Relaxed structures: I4/mmm In(101) on P63/mmc Ti2GaC(0001)

12 cells of In(101) on 13 of Ti2GaC(0001), with [1-3-1] along [7-5-20]; the film is strained by −3.5% and −4.2% in the plane and +6.0% along its normal. The learned potential PET-MAD placed the film on the substrate, for up to three pairs of terminations. DFT then relaxed up to 6 Å on each side of the interface, with the rest of the substrate held and the rest of the film rigid, and the same atoms of each slab alone.

The interface (C26Ga26In60Ti52), relaxed in r2SCAN+rVV10:
164
Lattice="-3.0644 10.6153 0 -7.6609 -7.9615 0 0 0 38.4" pbc="T T F"
Ga -7.66 -6.193 6.872
Ga -6.127 -3.539 6.872
Ga -7.66 -0.885 6.872
Ga -4.595 -0.885 6.872
Ga -1.531 -0.885 6.872
Ga -9.192 1.769 6.872
Ga -6.127 1.769 6.872
Ga -3.063 1.769 6.872
Ga -7.66 4.423 6.872
Ga -4.595 4.423 6.872
Ga -1.531 4.423 6.872
Ga -6.127 7.076 6.872
Ga -3.063 7.076 6.872
Ti -7.663 -4.423 8.998
Ti -4.598 -4.423 8.998
Ti -9.195 -1.769 8.998
Ti -6.131 -1.769 8.998
Ti -3.066 -1.769 8.998
Ti -7.663 0.885 8.998
Ti -4.598 0.885 8.998
Ti -1.534 0.885 8.998
Ti -9.195 3.539 8.998
Ti -6.131 3.539 8.998
Ti -3.066 3.539 8.998
Ti -4.598 6.193 8.998
Ti -3.066 8.846 8.998
C -6.131 -5.308 10.154
C -7.663 -2.654 10.154
C -4.599 -2.654 10.154
C -9.195 -0.001 10.154
C -6.131 -0.001 10.154
C -3.067 -0.001 10.154
C -0.002 -0.001 10.154
C -7.663 2.653 10.154
C -4.599 2.653 10.154
C -1.534 2.653 10.154
C -6.131 5.307 10.154
C -3.067 5.307 10.154
C -4.599 7.961 10.154
Ti -7.663 -6.192 11.295
Ti -6.131 -3.538 11.295
Ti -7.663 -0.884 11.295
Ti -4.599 -0.884 11.295
Ti -1.535 -0.884 11.295
Ti -9.196 1.769 11.295
Ti -6.131 1.769 11.295
Ti -3.067 1.769 11.295
Ti -7.663 4.423 11.295
Ti -4.599 4.423 11.295
Ti -1.535 4.423 11.295
Ti -6.131 7.077 11.295
Ti -3.067 7.077 11.295
Ga -7.661 -4.423 13.453
Ga -4.597 -4.423 13.453
Ga -9.193 -1.769 13.453
Ga -6.129 -1.769 13.453
Ga -3.064 -1.769 13.453
Ga -7.661 0.885 13.453
Ga -4.597 0.885 13.453
Ga -1.532 0.885 13.453
Ga -9.193 3.538 13.453
Ga -6.129 3.538 13.453
Ga -3.064 3.538 13.453
Ga -4.597 6.192 13.453
Ga -3.064 8.846 13.453
Ti -7.664 -6.188 15.637
Ti -6.137 -3.532 15.633
Ti -7.663 -0.884 15.64
Ti -4.605 -0.88 15.631
Ti -1.529 -0.88 15.632
Ti -9.199 1.769 15.638
Ti -6.133 1.771 15.638
Ti -3.068 1.77 15.636
Ti -7.666 4.42 15.63
Ti -4.603 4.416 15.628
Ti -1.536 4.425 15.635
Ti -6.133 7.078 15.628
Ti -3.064 7.082 15.63
C -6.127 -5.302 16.784
C -7.664 -2.652 16.789
C -4.598 -2.651 16.774
C -9.195 0.001 16.789
C -6.13 0.001 16.789
C -3.067 -0.004 16.784
C -0.003 0 16.788
C -7.667 2.654 16.785
C -4.602 2.653 16.786
C -1.536 2.656 16.786
C -6.134 5.308 16.772
C -3.071 5.31 16.776
C -4.598 7.962 16.773
Ti -7.665 -4.421 17.91
Ti -4.603 -4.424 17.889
Ti -9.2 -1.768 17.907
Ti -6.122 -1.77 17.916
Ti -3.064 -1.762 17.884
Ti -7.662 0.885 17.909
Ti -4.598 0.886 17.909
Ti -1.534 0.889 17.91
Ti -9.196 3.541 17.907
Ti -6.136 3.546 17.912
Ti -3.071 3.54 17.906
Ti -4.594 6.183 17.878
Ti -3.072 8.843 17.916
In -7.687 -6.208 20.325
In -6.038 -3.543 20.317
In -4.524 -1.007 20.305
In -1.591 -0.966 20.326
In -7.715 -0.893 20.329
In -6.105 1.738 20.332
In -9.184 1.811 20.328
In -3.075 1.792 20.32
In -1.55 4.427 20.308
In -7.628 4.523 20.303
In -4.685 4.53 20.301
In -3.221 7.073 20.302
In -3.442 -1.713 23.05
In -7.408 5.838 23.045
In -5.801 0.461 23.143
In -8.077 2.711 23.121
In -4.349 6.622 23.084
In -6.583 -2.581 23.186
In -8.936 -0.381 23.157
In -5.071 3.579 23.18
In -3.506 9.771 23.184
In -7.367 -5.73 23.259
In -2.771 1.384 23.268
In -1.983 4.47 23.269
In -6.218 -4.434 26.058
In -8.517 -2.222 26.058
In -5.452 -1.338 26.058
In -2.388 -0.453 26.058
In -7.75 0.874 26.058
In -4.686 1.759 26.058
In -1.622 2.643 26.058
In -10.049 3.085 26.058
In -6.984 3.97 26.058
In -3.92 4.855 26.058
In -6.218 7.066 26.058
In -3.154 7.951 26.058
In -8.015 -4.012 28.872
In -4.951 -3.127 28.872
In -7.249 -0.916 28.872
In -4.185 -0.031 28.872
In -1.12 0.854 28.872
In -9.547 1.296 28.872
In -6.483 2.181 28.872
In -3.419 3.065 28.872
In -8.781 4.392 28.872
In -5.717 5.277 28.872
In -2.652 6.161 28.872
In -4.951 8.373 28.872
In -7.527 -5.801 31.69
In -6.761 -2.705 31.69
In -3.697 -1.82 31.69
In -9.06 -0.493 31.69
In -5.995 0.391 31.69
In -2.931 1.276 31.69
In -8.294 2.603 31.69
In -5.229 3.488 31.69
In -2.165 4.372 31.69
In -7.527 5.699 31.69
In -4.463 6.584 31.69
In -3.697 9.68 31.69

The strained slab of I4/mmm In(101) alone (In60), relaxed in r2SCAN+rVV10:
60
Lattice="-3.0644 10.6153 0 -7.6609 -7.9615 0 0 0 25.6" pbc="T T F"
In -7.982 -3.956 7.17
In -4.917 -3.071 7.17
In -7.216 -0.86 7.17
In -4.151 0.025 7.17
In -1.087 0.909 7.17
In -9.514 1.352 7.17
In -6.449 2.236 7.17
In -3.385 3.121 7.17
In -8.748 4.448 7.17
In -5.683 5.333 7.17
In -2.619 6.217 7.17
In -4.917 8.429 7.17
In -7.49 -5.746 9.989
In -6.723 -2.65 9.989
In -3.659 -1.766 9.989
In -9.022 -0.439 9.989
In -5.957 0.446 9.989
In -2.893 1.33 9.989
In -8.256 2.657 9.989
In -5.191 3.542 9.989
In -2.127 4.427 9.989
In -7.49 5.754 9.989
In -4.425 6.638 9.989
In -3.659 9.734 9.989
In -6.232 -4.434 12.799
In -8.53 -2.223 12.799
In -5.466 -1.338 12.799
In -2.401 -0.453 12.799
In -7.764 0.874 12.799
In -4.7 1.758 12.799
In -1.635 2.643 12.799
In -10.062 3.085 12.799
In -6.998 3.97 12.799
In -3.934 4.854 12.799
In -6.232 7.066 12.799
In -3.167 7.95 12.799
In -8.029 -4.012 15.612
In -4.964 -3.128 15.612
In -7.263 -0.916 15.612
In -4.198 -0.031 15.612
In -1.134 0.853 15.612
In -9.561 1.295 15.612
In -6.497 2.18 15.612
In -3.432 3.065 15.612
In -8.795 4.392 15.612
In -5.73 5.276 15.612
In -2.666 6.161 15.612
In -4.964 8.372 15.612
In -7.541 -5.801 18.43
In -6.775 -2.705 18.43
In -3.711 -1.82 18.43
In -9.073 -0.494 18.43
In -6.009 0.391 18.43
In -2.944 1.276 18.43
In -8.307 2.603 18.43
In -5.243 3.487 18.43
In -2.178 4.372 18.43
In -7.541 5.699 18.43
In -4.477 6.583 18.43
In -3.711 9.679 18.43
